Relaxed structures from a DFT study of a free-standing 0.42 nm diameter [001] nanowire of IrSi (Pnma); 6 atoms per repeat

They can include metastable forms, forms that only their symmetry keeps from distorting, and reference structures, such as a clean host or a free molecule. Many lattices were held, and may come from another functional.

A wire (3 Ir and 3 Si atoms), relaxed in PBEsol:
6
Lattice="6.2777 0 0 0 15.4 0 0 -7.7 13.3368" pbc="T F F"
Si 2.636 3.274 5.18
Ir 4.784 3.771 5.671
Ir 1.06 4.2 6.492
Si 3.225 4.57 7.192
Si 5.852 2.574 7.42
Ir 5.309 4.711 8.056

A wire (3 Ir and 3 Si atoms), relaxed in r2SCAN:
6
Lattice="6.2777 0 0 0 15.4 0 0 -7.7 13.3368" pbc="T F F"
Si 2.636 3.279 5.176
Ir 4.785 3.765 5.668
Ir 1.073 4.196 6.493
Si 3.228 4.567 7.182
Si 5.853 2.583 7.423
Ir 5.291 4.71 8.068

A wire (3 Ir and 3 Si atoms, net moment 1 μB), relaxed in r2SCAN:
6
Lattice="6.2777 0 0 0 15.4 0 0 -7.7 13.3368" pbc="T F F"
Si 2.617 3.311 5.189
Ir 4.797 3.717 5.635
Ir 1.059 4.219 6.51
Si 3.255 4.564 7.152
Si 5.843 2.585 7.432
Ir 5.295 4.705 8.092
